Relaxed structures: IrLu on amorphous HfO2

The learned potential PET-MAD made the oxide and the electrode by melting and quenching. DFT then relaxed the atoms toward forces of 0.1 eV/Å.

A periodic stack of oxide and electrode (Hf42Ir28Lu27O84), relaxed in r2SCAN:
181
Lattice="10.5 0 0 0 10.5 0 0 0 25.5598" pbc="T T T"
O 0.437 10.152 0.128
Hf 2.508 0.434 0.338
O 7.083 9.332 0.544
Hf 6.914 7.075 0.631
O 1.498 2.283 0.864
O 0.254 7.738 1.145
O 5.683 5.714 1.425
O 4.342 10.334 1.367
O 3.405 4.511 1.553
O 0.547 4.673 1.686
O 3.555 7.103 1.675
O 9.204 0.608 1.89
O 6.453 1.189 1.901
O 8.43 6.423 1.939
O 2.092 9.762 1.978
Hf 0.132 9.482 2.168
Hf 1.993 3.411 2.519
O 6.297 7.962 2.525
Hf 7.215 9.825 2.524
Hf 10.349 6.332 2.588
Hf 3.816 8.836 2.772
Hf 4.358 5.627 3.079
O 8.871 8.671 3.181
Hf 5.033 1.615 3.279
O 3.048 1.768 3.259
O 5.252 3.588 3.447
O 0.953 7.804 3.637
O 0.608 2.537 3.718
O 5.442 10.034 3.738
Hf 7.617 6.84 3.808
Hf 9.305 1.689 3.852
O 2.512 4.788 4.055
O 0.125 10.356 4.104
O 7.861 0.291 4.311
O 9.369 6.102 4.322
O 3.92 7.323 4.254
O 2.86 9.81 4.351
O 6.121 5.72 4.47
O 8.129 3.069 4.602
Hf 1.778 1.063 4.921
O 7.251 8.295 5.196
O 5.644 1.691 5.255
Hf 6.234 3.762 5.296
Hf 1.811 8.404 5.328
Hf 9.047 9.308 5.277
Hf 6.163 10.163 5.722
O 10.113 1.498 5.844
O 2.545 2.526 5.995
Hf 2.436 4.44 6.081
O 4.471 4.697 6.061
O 2.499 6.809 6.423
Hf 4.667 6.851 6.431
O 0.032 8.6 6.378
O 4.727 8.969 6.481
O 1.949 10.323 6.59
Hf 9.378 3.26 6.707
O 7.562 4.385 6.719
O 7.934 10.175 6.786
O 0.572 4.352 7.019
Lu 0.102 0.021 7.899
Lu 3.603 9.871 8.241
Lu 1.534 6.981 8.486
Lu 7.197 4.901 8.749
Lu 7.369 0.079 8.904
Ir 4.715 6.312 8.852
Ir 8.828 2.483 9.062
Lu 0.651 3.753 9.502
Ir 6.416 8.001 9.609
Lu 4.309 2.674 9.769
Ir 1.412 9.17 9.933
Ir 9.302 8.865 10.037
Ir 2.804 5.355 10.196
Ir 5.165 0.117 10.563
Ir 8.272 6.636 10.694
Ir 6.779 2.444 10.914
Lu 3.817 7.912 11.008
Ir 8.729 4.219 11.133
Lu 9.618 1.14 11.282
Ir 2.414 3.181 11.622
Lu 5.868 5.152 11.71
Lu 2.497 0.413 11.792
Lu 0.432 6.395 11.804
Lu 7.428 8.87 12.172
Ir 0.128 9.281 12.271
Ir 3.277 5.506 12.813
Ir 6.491 0.858 12.888
Ir 4.643 9.577 13.02
Ir 7.961 6.145 13.193
Lu 4.434 2.67 13.486
Lu 7.894 3.16 13.665
Lu 0.819 2.898 13.782
Ir 8.909 0.445 13.908
Lu 2.314 8.305 14.007
Lu 5.297 7.205 14.273
Ir 0.954 0.249 14.484
Ir 1.33 5.661 14.509
Lu 9.679 8.271 14.624
Ir 5.905 4.657 14.803
Ir 9.428 5.036 15.022
Ir 7.091 9.223 15.136
Lu 4.583 10.202 15.608
Ir 7.041 1.257 15.804
Ir 7.774 6.739 15.938
Lu 3.421 5.035 16.172
Ir 5.053 2.675 16.375
Lu 9.694 1.248 16.488
Ir 0.698 3.733 16.563
Ir 3.122 7.9 16.551
Lu 2.401 1.701 16.847
Ir 0.968 9.458 16.807
Lu 7.681 3.998 16.996
Lu 0.549 6.536 17.05
Lu 5.64 7.631 17.519
Lu 8.599 8.781 17.676
O 8.837 0.382 18.511
Hf 6.869 0.946 18.677
O 6.974 3.078 18.844
Hf 4.669 3.141 18.872
O 6.564 9.339 18.907
O 2.811 2.176 19.134
O 0.667 5.831 19.089
Hf 1.385 3.815 19.198
O 3.358 4.74 19.2
O 8.267 7.342 19.26
O 5.559 6.816 19.465
Hf 0.038 0.223 19.589
O 5.084 1.214 19.762
O 1.966 10.114 19.882
O 0.251 2.195 19.97
Hf 9.669 6.356 20.266
O 8.978 4.524 20.397
O 5.552 4.189 20.53
O 10.317 8.681 20.455
Hf 6.819 8.019 20.574
Hf 3.407 0.751 20.677
O 7.459 1.467 20.711
Hf 4.373 5.805 20.729
Hf 7.373 3.483 20.986
O 2.634 6.73 21.235
Hf 1.772 8.494 21.16
O 1.371 3.964 21.354
O 10.206 0.435 21.637
O 7.525 9.591 21.65
O 3.532 9.451 21.762
O 8.359 7.222 21.851
O 0.244 6.526 22.01
O 5.339 7.395 21.955
Hf 0.037 2.473 22.111
O 3.031 1.867 22.209
O 3.798 4.758 22.42
Hf 9.429 9.087 22.422
Hf 7.223 0.836 22.651
O 8.556 2.493 22.676
O 7.581 4.794 22.686
O 5.969 2.565 22.791
Hf 1.817 5.374 22.777
O 1.007 8.909 22.913
O 10.359 4.271 23.292
Hf 9.162 6.046 23.42
Hf 4.378 8.443 23.442
Hf 4.086 3.028 23.478
O 5.652 10.062 23.688
O 8.761 10.486 23.767
O 0.451 1.916 24.093
O 2.881 6.911 24.091
O 9.518 7.95 24.143
Hf 7.277 3.726 24.33
O 2.511 4.155 24.471
O 0.583 5.995 24.675
O 2.861 9.363 24.724
O 5.327 4.242 24.768
Hf 1.052 8.039 24.798
O 7.223 1.618 24.85
O 5.344 7.299 24.89
O 4.065 1.561 25.026
O 7.889 5.671 25.006
Hf 0.546 3.848 25.24
Hf 9.43 1.127 25.262
Hf 5.762 0.422 25.541
O 9.114 3.161 25.523
Hf 4.06 5.701 25.546

A periodic stack of oxide and electrode (Hf42Ir28Lu27O84), relaxed in r2SCAN:
181
Lattice="10.5 0 0 0 10.5 0 0 0 25.2644" pbc="T T T"
Hf 7.782 0.42 0.096
O 6.538 9.339 0.187
O 1.139 1.164 0.251
Hf 5.282 3.401 0.343
O 9.158 8.691 0.305
O 7.275 2.319 0.384
O 4.247 1.628 0.663
O 3.72 9.342 0.697
Hf 2.331 7.8 0.921
O 0.962 6.133 1.005
O 4.255 4.71 1.31
O 9.202 0.604 1.527
O 9.909 3.433 1.662
O 6.706 7.196 1.678
Hf 5.32 8.826 1.876
Hf 0.534 1.822 2.06
O 3.876 7.276 2.053
Hf 9.795 9.101 2.243
O 6.07 0.179 2.429
Hf 7.891 2.899 2.393
O 5.903 2.972 2.37
O 9.325 7.004 2.43
O 1.276 8.701 2.393
O 2.403 2.242 2.668
Hf 10.309 5.254 2.669
Hf 4.426 1.555 2.933
O 8.241 4.769 3.058
Hf 3.999 5.549 3.094
O 3.588 10.186 3.234
O 0.28 0.275 3.452
O 1.886 5.138 3.476
Hf 7.447 6.84 3.577
O 8.429 9.056 3.634
O 5.986 8.366 3.762
O 8.101 1.665 3.914
O 5.845 5.546 3.948
O 0.195 2.806 4.069
O 4.048 3.69 4.193
Hf 1.925 9.788 4.304
Hf 6.737 10.198 4.434
Hf 2.109 3.208 4.649
O 5.438 1.324 4.72
O 10.23 5.556 4.713
O 3.422 6.92 4.715
O 0.65 8.119 4.91
Hf 9.703 1.185 5.139
O 2.579 1.348 5.209
Hf 1.604 6.388 5.334
O 7.904 7.214 5.544
Hf 5.521 4.261 5.639
O 8.271 10.362 5.839
Hf 9.361 8.609 5.991
O 3.004 9.473 6
O 5.519 9.566 5.956
O 0.4 10.306 6.006
Hf 9.4 4.412 6.192
O 1.928 4.497 6.224
Hf 4.265 0.696 6.346
O 7.401 4.325 6.272
Hf 4.355 7.891 6.536
O 9.916 2.503 6.602
O 5.199 5.96 6.56
O 4.638 2.833 6.79
O 2.422 7.217 7.121
Lu 7.174 6.505 7.554
Lu 1.479 9.325 7.659
Lu 2.062 5.427 8.331
Ir 9.798 5.586 8.322
Ir 9.665 8.043 8.462
Lu 0.373 2.446 8.586
Ir 4.69 10.298 8.787
Lu 4.436 2.781 8.914
Ir 5.205 7.846 9.166
Ir 2.433 0.722 9.42
Lu 7.935 3.895 9.542
Lu 7.505 9.381 9.548
Ir 10.361 9.926 10.111
Ir 4.336 5.661 10.161
Ir 6.509 1.562 10.254
Ir 2.351 3.649 10.304
Ir 9.095 1.488 10.386
Ir 7.14 6.357 10.461
Lu 10.412 5.299 11.019
Lu 2.024 8.434 11.007
Lu 4.539 0.092 11.379
Ir 9.167 7.902 11.395
Lu 1.144 1.644 11.697
Lu 5.681 3.915 11.809
Ir 2.434 5.784 11.911
Ir 8.905 3.17 12.271
Lu 5.02 7.156 12.4
Lu 7.695 0.739 12.849
Ir 0.006 9.758 12.793
Lu 8.08 5.784 13.346
Ir 2.706 10.021 13.263
Ir 0.281 4.176 13.601
Ir 8.185 8.633 13.654
Ir 5.584 9.53 13.748
Lu 0.72 7.332 13.77
Lu 4.569 1.668 14.142
Ir 6.953 3.121 14.144
Ir 5.479 5.33 14.439
Lu 2.819 4.946 14.52
Lu 1.214 1.369 14.731
Ir 9.546 10.326 15.304
Ir 6.506 7.541 15.356
Lu 3.68 8.195 15.359
Ir 10.196 5.117 15.806
Lu 8.916 2.484 16.012
Ir 3.038 2.856 16.153
Ir 7.621 5.23 16.237
Lu 6.623 10.257 16.235
Ir 3.536 0.257 16.266
Lu 9.071 7.75 16.279
Ir 1.311 7.119 16.402
Lu 5.558 3.518 16.696
Lu 1.091 9.855 17.16
Lu 1.601 4.619 17.819
Lu 6.054 6.75 17.983
O 9.269 2.557 18.225
O 6.774 10.255 18.427
Hf 8.625 4.82 18.549
Hf 3.51 1.6 18.631
O 5.406 2.449 18.654
O 1.794 2.621 18.812
Hf 7.48 1.674 18.921
O 0.594 0.145 19.242
O 4.994 5.255 19.202
O 4.836 7.945 19.327
O 7.674 6.537 19.413
O 10.42 4.433 19.613
O 2.213 5.644 19.62
O 7.404 3.647 19.663
O 3.727 0.028 19.807
Hf 0.12 2.21 19.777
Hf 5.508 9.796 19.887
O 10.024 7.436 20.083
Hf 5.489 3.684 20.43
Hf 3.809 6.571 20.356
O 8.899 1.332 20.533
Hf 0.451 9.185 20.573
O 6.342 1.108 20.673
O 3.781 2.639 20.731
Hf 0.601 5.922 20.884
O 2.026 7.809 20.958
Hf 8.101 7.354 21.247
O 6.464 8.799 21.403
O 4.254 4.953 21.624
O 9.213 9.172 21.615
O 0.91 2.522 21.656
O 9.194 5.64 21.817
Hf 7.679 1.53 22.152
O 6.611 3.259 22.225
O 6.682 5.98 22.207
Hf 2.831 3.365 22.309
O 4.258 7.442 22.255
O 1.671 5.102 22.395
O 1.042 9.859 22.377
O 9.033 2.882 23.008
O 0.438 7.303 23.044
Hf 2.466 8.294 22.957
Hf 7.996 4.616 23.108
Hf 5.817 9.013 23.34
O 2.507 1.696 23.409
Hf 4.94 5.76 23.42
O 8.002 8.078 23.417
O 3.907 9.762 23.388
O 6.713 0.376 23.475
Hf 0.377 1.967 23.589
Hf 9.934 9.024 23.589
O 9.31 0.505 23.893
O 4.129 3.887 23.915
Hf 0.743 5.634 24.313
O 0.787 3.683 24.381
O 2.734 6.73 24.352
O 5.694 7.322 24.456
O 6.533 4.904 24.636
O 9.103 5.712 24.595
O 1.489 9.097 24.717
Hf 2.961 0.424 24.917
Hf 7.668 7.118 25.213

A periodic stack of oxide and electrode (Hf42Ir28Lu27O84), relaxed in r2SCAN:
181
Lattice="10.5 0 0 0 10.5 0 0 0 24.1924" pbc="T T T"
Hf 8.051 6.497 0.082
O 0.701 0.382 0.164
O 6.018 0.37 0.277
Hf 0.643 4.374 0.413
Hf 5.677 8.973 0.798
O 7.179 4.807 0.994
O 4.301 4.934 1.061
O 9.713 5.966 1.057
O 7.776 1.818 1.334
O 9.898 3.142 1.326
O 1.768 5.942 1.381
Hf 9.645 0.58 1.533
O 4.394 2.116 1.504
O 6.928 7.366 1.508
O 1.686 8.682 1.452
O 3.791 10.038 1.506
O 2.208 3.306 1.59
O 4.34 7.455 1.614
O 9.496 9.04 1.967
Hf 5.689 5.88 2.112
Hf 0.295 7.369 2.162
Hf 5.942 1.105 2.308
Hf 8.223 3.642 2.349
O 6.668 9.691 2.522
O 0.766 1.048 2.603
Hf 2.829 4.848 2.909
Hf 3.126 8.814 3.042
Hf 2.897 1.641 3.054
O 6.945 5.03 3.461
O 8.935 0.592 3.607
O 6.825 2.509 3.571
O 9.526 6.949 3.717
O 1.689 7.537 3.69
O 4.614 0.687 3.79
O 3.892 3.325 3.821
O 4.429 5.792 3.768
Hf 8.331 9.031 3.77
O 9.302 4.136 3.965
O 2.275 10.284 4.015
O 1.38 5.008 4.175
Hf 0.409 0.575 4.542
O 1.713 2.283 4.633
O 4.438 8.49 4.619
O 10.204 9.192 4.789
Hf 5.6 4.05 4.902
Hf 8.176 5.725 4.979
O 7.004 10.237 5.184
O 7.854 7.768 5.259
Hf 7.854 1.655 5.367
Hf 0.456 3.749 5.383
Hf 0.536 7.318 5.488
O 9.848 2.02 5.563
O 6.24 5.934 5.664
Hf 4.924 10.202 5.693
O 7.505 3.758 5.884
Hf 4.407 6.878 5.945
O 5.545 2.182 5.978
O 9.898 5.612 6.207
O 2.34 6.72 6.267
O 3.312 0.68 6.406
O 4.39 4.595 6.522
Hf 3.583 2.668 6.812
O 1.686 3.587 7.002
Lu 7.717 8.954 7.049
Ir 0.084 8.891 7.649
Lu 6.707 3.007 7.843
Ir 8.629 0.889 7.904
Ir 4.931 8.378 7.98
Lu 9.319 6.258 8.312
Lu 2.878 10.415 8.334
Lu 2.055 7.123 8.381
Lu 4.819 5.246 8.986
Lu 1.725 3.432 9.142
Ir 0.424 0.753 9.228
Ir 4.226 2.33 9.276
Lu 6.317 0.157 9.38
Ir 6.901 7.559 9.397
Lu 9.194 2.697 9.911
Ir 7.465 5.008 9.98
Lu 9.45 9.191 10.048
Ir 0.115 5.256 10.423
Ir 6.469 2.777 10.688
Ir 2.97 5.787 10.88
Lu 4.006 8.373 10.898
Ir 2.284 1.263 10.969
Ir 4.654 0.412 11.494
Ir 8.794 6.794 11.491
Ir 7.106 8.88 11.64
Ir 10.356 1.289 12.067
Lu 5.919 6.218 12.131
Lu 1.588 3.632 12.303
Lu 7.642 0.937 12.353
Lu 8.714 4.062 12.629
Lu 1.018 6.967 12.63
Ir 9.654 9.164 12.688
Lu 4.778 2.737 12.871
Lu 2.096 10.485 13.493
Ir 3.469 7.734 13.639
Lu 5.549 9.516 13.769
Ir 3.684 5.16 13.886
Ir 6.31 4.846 14.355
Lu 8.678 7.018 14.366
Ir 0.02 2.282 14.577
Ir 0.484 4.963 14.564
Ir 7.041 1.964 14.818
Ir 2.451 3.056 14.8
Lu 9.194 10.289 14.94
Ir 4.157 1.165 15.215
Ir 8.617 4.399 15.196
Ir 0.849 8.443 15.238
Lu 2.395 6.244 15.993
Lu 5.594 6.995 16.017
Ir 3.505 9.324 15.986
Lu 5.003 3.462 16.242
Ir 7.932 8.437 16.518
Lu 6.223 0.014 16.734
Lu 8.873 2.34 16.844
Lu 1.773 0.905 16.89
O 3.889 7.177 17.519
O 3.829 4.453 17.758
Hf 0.453 8.168 17.806
O 6.353 5.98 17.862
O 1.323 6.173 17.997
O 0.371 2.378 18.063
O 8.84 4.104 18.204
O 5.831 2.669 18.346
O 9.022 7.813 18.278
O 0.448 10.146 18.313
Hf 0.362 4.404 18.358
Hf 3.946 9.104 18.585
O 8.382 1.262 18.827
Hf 7.01 4.378 18.864
Hf 7.102 7.574 18.932
O 5.859 10.087 18.856
O 2.822 1.143 19.052
Hf 3.442 5.968 19.119
O 2.167 8.322 19.243
Hf 3.889 2.936 19.315
Hf 10.255 0.999 19.493
O 2.149 4.071 19.462
O 4.97 7.446 19.781
Hf 6.645 1.192 19.971
O 4.925 4.711 20.098
O 7.708 5.917 20.059
O 10.371 4.72 20.273
O 4.827 1.534 20.555
O 7.032 3.25 20.683
O 10.306 7.625 20.698
O 7.165 8.477 20.805
O 0.903 1.945 20.943
O 2.398 6.162 20.944
O 3.901 9.483 20.931
O 9.595 0.029 21.172
Hf 2.988 0.879 21.248
Hf 1.62 8.061 21.203
Hf 9.309 6.018 21.412
O 3.248 3.009 21.487
Hf 1.57 4.197 21.525
Hf 5.288 8.195 21.726
O 6.983 0.447 21.821
Hf 5.954 4.529 21.889
O 1.584 10.01 22.004
Hf 8.383 9.283 22.234
O 7.624 5.439 22.596
O 4.918 6.295 22.554
Hf 10.445 1.305 22.699
O 8.902 2.5 22.821
O 0.059 5.115 22.755
O 9.184 7.564 22.951
O 5.574 3.099 23.23
O 1.918 7.709 23.216
O 3.3 1.011 23.297
O 1.247 2.843 23.301
O 2.655 4.785 23.337
O 6.759 8.383 23.334
Hf 7.197 1.678 23.445
O 4.201 8.623 23.489
O 8.78 0.102 23.763
Hf 3.519 2.915 24.032
Hf 3.373 6.549 24.041
Hf 2.388 9.711 24.056

A periodic stack of oxide and electrode (Hf42Ir28Lu27O84), relaxed in r2SCAN:
181
Lattice="10.5 0 0 0 10.5 0 0 0 25.1074" pbc="T T T"
O 4.399 0.684 0.048
Hf 5.481 4.968 0.085
Hf 3.032 2.347 0.212
Hf 2.958 7.779 0.253
O 1.07 1.975 0.353
Hf 7.354 7.737 0.627
O 9.136 3.586 0.763
O 6.998 0.291 0.875
O 9.127 6.597 0.915
O 1.376 6.598 0.964
O 4.034 6.106 1.159
Hf 7.175 2.4 1.489
O 5.296 3.368 1.527
O 3.042 9.24 1.54
O 2.844 3.818 1.648
O 6.721 5.838 1.597
O 5.617 8.292 1.634
O 0.612 10.185 1.672
Hf 4.934 10.242 1.747
Hf 9.108 10.132 1.868
O 3.201 1.358 2.195
Hf 8.925 5.063 2.152
O 8.062 8.475 2.447
Hf 2.219 5.486 2.467
O 8.58 1.347 2.684
O 5.737 1.303 2.903
O 7.65 3.694 2.926
O 0.296 4.837 2.953
Hf 5.417 6.463 3.047
Hf 1.987 0.016 3.143
Hf 4.16 3.027 3.253
O 3.431 6.824 3.588
O 4.177 9.837 3.719
O 9.61 9.782 3.909
O 0.957 1.534 4.029
O 5.444 4.624 4.034
O 8.045 6.054 3.954
O 2.649 4.2 4.136
Hf 8.047 8.194 4.408
O 5.875 7.691 4.54
Hf 0.7 3.494 4.598
Hf 8.787 1.06 4.683
Hf 5.512 0.518 4.898
O 3.918 1.823 4.909
O 9.25 3.124 4.948
Hf 7.403 4.199 4.936
O 1.903 9.205 4.855
O 6.907 2.114 5.017
O 7.316 10.04 4.953
Hf 3.737 8.237 5.142
O 0.652 5.364 5.716
O 9.536 7.866 5.76
O 4.712 9.64 6.277
O 9.763 0.518 6.376
O 1.467 3.085 6.446
Hf 0.424 9.4 6.385
O 8.21 5.199 6.614
O 3.157 6.862 6.575
Lu 2.915 1.663 6.842
Hf 2.381 4.908 6.879
Ir 6.438 2.243 7.013
Hf 9.875 6.315 7.019
Ir 4.595 3.385 8.085
O 1.091 5.703 8.18
Lu 9.816 1.391 8.318
Lu 4.914 10.047 8.368
Lu 7.442 4.441 8.477
Ir 1.799 10.197 8.487
Lu 2.475 7.534 8.614
Ir 10.235 8.459 8.963
Ir 6.987 1.567 9.312
Ir 8.497 6.664 9.634
Ir 2.903 3.938 9.752
Lu 0.273 5.28 10.261
Lu 7.828 9.467 10.267
Ir 0.875 2.529 10.428
Ir 10.437 0.056 10.624
Lu 3.032 0.969 10.568
Lu 5.801 6.646 10.648
Ir 4.135 8.726 10.731
Ir 2.971 6.074 11.002
Ir 5.607 0.407 11.106
Lu 5.327 3.327 11.067
Lu 8.705 2.219 11.407
Lu 1.415 8.44 11.497
Ir 7.542 4.678 11.969
Lu 8.799 7.081 12.302
Lu 2.094 3.817 12.637
Ir 6.219 8.452 12.801
Ir 9.032 10.082 12.753
Ir 4.204 2.016 13.135
Ir 3.826 9.909 13.14
Ir 0.771 6.202 13.183
Lu 1.266 0.61 13.267
Lu 3.34 6.966 13.563
Lu 6.667 0.619 13.667
Ir 6.369 3.346 14.017
Ir 0.167 8.65 14.162
Lu 9.43 4.064 14.277
Lu 6.213 6.012 14.308
Ir 3.898 4.155 14.718
Ir 1.352 2.63 15.028
Lu 8.045 8.379 15.115
Ir 4.884 8.725 15.269
Lu 9.545 0.687 15.481
Lu 3.901 1.093 15.602
Ir 10.123 6.473 15.569
Ir 7.475 2.361 16.15
Ir 6.628 10.286 16.29
Lu 1.751 4.93 16.422
Ir 7.955 5.453 16.402
Lu 1.636 8.28 16.439
Ir 3.932 6.652 16.498
Lu 5.491 4.184 16.876
O 10.491 0.842 17.351
Lu 9.847 2.925 17.588
Lu 6.389 7.466 17.822
O 0.451 4.707 18.306
O 0.427 8.391 18.305
Hf 9.702 6.535 18.427
Hf 6.792 1.255 18.531
O 5.631 3.175 18.791
O 4.771 0.835 18.985
O 2.945 3.974 18.992
Hf 0.231 10.27 18.957
Hf 3.62 6.003 19.073
O 8.279 7.846 19.085
O 5.855 8.993 19.282
O 2.173 0.206 19.499
O 8.4 0.18 19.452
O 5.558 5.926 19.455
O 10.418 2.309 19.685
O 8.605 5.207 19.787
O 3.077 7.762 19.921
Hf 4 2.493 19.971
Hf 6.821 4.386 20.054
Hf 4.025 9.616 20.074
Hf 0.942 4.106 20.221
O 7.421 2.382 20.434
O 0.249 6.257 20.43
Hf 7.449 8.996 20.515
O 0.045 10.391 20.94
O 2.523 5.484 21.027
Hf 9.132 1.485 21.241
O 2.276 2.807 21.266
O 3.933 0.826 21.389
O 4.993 3.562 21.354
Hf 1.766 0.763 21.641
O 7.501 7.316 21.699
Hf 1.648 7.384 21.654
O 5.373 9.103 21.689
O 10.145 3.887 21.786
Hf 9.139 5.796 21.846
O 2.529 9.288 21.838
O 7.322 4.652 22.016
O 8.194 10.239 22.016
O 10.257 7.511 22.534
Hf 3.074 4.59 22.796
O 0.187 1.405 22.881
Hf 6.41 2.97 22.865
Hf 5.832 7.422 22.923
O 8.339 2.206 23.06
O 6.045 0.999 23.182
Hf 4.352 10.342 23.239
O 4.672 5.763 23.319
O 2.111 6.467 23.381
O 2.494 0.732 23.636
O 9.781 5.304 23.785
O 4.197 8.421 23.941
Hf 7.778 0.098 23.96
O 4.33 3.384 24.014
O 1.719 3.766 23.971
Hf 10.182 3.239 24.092
O 6.667 8.889 24.09
O 6.809 6.367 24.337
O 1.318 8.741 24.513
Hf 10.466 7.126 24.579
Hf 0.678 0.192 24.701
O 6.83 3.482 24.736
O 9.083 8.897 25.014
O 9.309 0.872 25.093

A periodic stack of oxide and electrode (Hf42Ir28Lu27O84), relaxed in r2SCAN:
181
Lattice="10.5 0 0 0 10.5 0 0 0 25.2921" pbc="T T T"
Hf 4.723 0.072 0.176
O 5.385 6.325 0.194
Hf 1.365 1.415 0.324
Hf 5.929 4.229 0.471
O 7.86 5.383 0.482
Hf 7.131 7.407 0.602
Hf 10.268 8.6 0.725
O 9.962 2.044 0.991
Hf 8.08 0.997 1.143
O 1.196 10.048 1.179
O 5.141 2.676 1.437
O 6.214 0.286 1.519
O 2.646 5.335 1.569
O 10.234 4.613 1.701
O 1.118 7.569 1.762
O 8.983 9.824 1.75
O 8.937 7.259 1.865
O 3.909 9.568 1.875
O 1.915 2.103 2.228
O 6.527 4.535 2.448
O 6.637 8.239 2.403
Hf 8.433 5.317 2.51
Hf 0.116 2.896 2.805
Hf 2.211 9.06 2.843
O 7.664 1.906 2.969
Hf 1.368 5.848 2.962
Hf 5.825 2.798 3.31
Hf 5.557 9.745 3.29
Hf 8.452 8.294 3.672
O 4.684 1.122 3.833
O 10.093 1.367 3.945
O 1.461 3.97 3.89
O 2.089 0.156 3.999
O 8.919 3.918 3.959
O 7.607 6.38 3.996
O 10.159 6.193 4.079
O 2.118 7.301 4.102
O 10.496 8.972 4.129
Hf 2.833 2.175 4.227
O 4.304 8.847 4.54
O 7.294 9.774 4.505
O 4.295 3.623 4.561
Hf 8.479 2.056 4.996
O 6.579 2.44 5.325
Hf 0.556 0.134 5.406
Hf 8.555 5.456 5.574
Hf 0.545 7.448 5.585
O 1.397 2.115 5.749
O 8.788 7.644 5.724
O 9.224 0.634 6.318
O 9.143 3.469 6.353
Hf 4.777 4.488 6.474
O 6.879 4.979 6.527
Hf 4.17 8.238 6.452
Lu 5.419 1.086 6.563
O 0.141 9.084 6.736
O 2.604 4.599 6.769
O 10.314 5.81 6.79
O 2.235 7.571 6.753
O 6.192 8.34 6.78
Hf 0.779 3.798 6.875
Hf 7.986 9.22 6.896
Ir 2.69 0.87 6.975
O 4.526 6.363 7.368
Lu 7.589 3.373 8.16
Lu 1.709 9.025 8.258
Ir 4.87 2.973 8.515
Lu 9.71 0.881 8.609
Ir 4.315 10.035 8.689
Ir 6.943 0.358 8.753
Lu 2.977 5.381 8.82
Lu 5.907 7.452 8.91
Lu 9.856 6.339 9.016
Ir 0.01 3.542 9.297
Ir 8.522 8.695 9.438
Lu 2.443 1.804 9.452
Ir 6.049 4.765 10.201
Ir 0.235 9.357 10.494
Ir 1.762 7.079 10.685
Lu 5.641 1.543 10.928
Ir 8.269 3.914 10.963
Ir 3.836 3.641 11.055
Ir 4.245 6.431 11.192
Ir 6.029 9.267 11.168
Lu 3.312 9.4 11.235
Ir 10.411 5.468 11.5
Lu 8.431 10.485 11.626
Lu 7.648 6.881 11.65
Lu 0.459 2.753 11.789
Ir 1.113 0.268 12.402
Ir 3.209 1.8 12.686
Ir 7.69 2.239 12.88
Lu 5.742 4.352 13.008
Lu 0.179 7.905 13.017
Lu 2.416 5.198 13.107
Lu 4.945 7.795 13.615
Lu 9.127 4.35 13.746
Ir 7.446 9.268 13.895
Lu 5.653 1.059 14.348
Ir 1.321 2.608 14.426
Lu 9.68 0.84 14.496
Ir 7.949 6.724 14.457
Ir 3.829 3.094 14.849
Lu 2.032 9.909 14.826
Ir 2.141 7.251 14.972
Ir 4.388 5.594 15.199
Ir 9.771 8.779 15.472
Ir 7.947 2.327 15.764
Lu 10.3 6.138 16.067
Ir 6.273 7.875 16.091
Lu 6.763 4.708 16.152
Ir 2.172 4.728 16.331
Ir 10.218 3.323 16.433
Lu 7.659 10.141 16.924
Lu 2.212 2.094 17.06
Lu 3.718 7.256 17.376
Hf 0.26 8.618 17.983
O 7.238 5.369 18.098
O 0.908 0.505 18.172
O 0.036 6.584 18.232
O 2.367 8.695 18.377
Hf 6.897 7.323 18.473
O 8.656 8.751 18.462
Lu 9.675 1.794 18.652
Hf 0.732 4.756 18.687
O 3.083 1.661 19.007
O 7.641 0.694 19.119
O 4.951 7.104 19.157
O 5.574 2.993 19.395
O 9.404 3.773 19.47
Hf 7.418 4.027 19.597
Hf 2.258 10.332 19.582
O 2.549 5.136 19.866
O 0.214 9.257 19.932
O 4.504 10.204 19.993
O 6.855 8.598 20.195
Hf 5.975 1.231 20.334
Hf 3.311 3.203 20.279
Hf 8.713 9.647 20.37
O 1.312 2.863 20.614
O 7.259 5.676 20.643
Hf 4.922 8.389 20.728
O 9.678 0.97 20.832
O 7.203 2.851 21.352
O 1.897 0.306 21.53
O 4.421 1.989 21.553
O 2.901 8.219 21.552
Hf 2.664 6.067 21.711
O 7.256 0.314 21.869
O 0.716 6.341 21.855
Hf 0.423 1.769 22.035
O 4.838 6.411 22.048
O 8.861 8.509 22.097
O 3.133 4.085 22.257
Hf 6.755 5.428 22.489
O 5.458 8.98 22.561
Hf 9.864 6.919 23.138
Hf 1.976 9.426 23.064
Hf 7.481 2.023 23.246
O 8.672 5.215 23.189
O 9.465 2.658 23.253
Hf 7.354 9.262 23.314
Hf 4.212 2.686 23.48
O 6.073 3.789 23.521
O 6.817 7.098 23.544
O 0.893 0.606 23.765
O 2.877 6.532 23.795
Hf 4.704 7.524 23.897
O 5.636 1.26 24.004
O 0.592 8.395 24.02
O 3.498 9.241 24.31
O 8.088 0.349 24.413
O 1.119 3.363 24.742
O 0.199 5.792 24.659
O 8.67 8.143 24.726
O 3.248 1.422 24.828
Hf 9.556 4.058 24.834
O 3.983 4.119 24.854
Hf 2.214 5.074 25.035
O 5.994 8.937 25.009
O 7.684 2.887 25.269
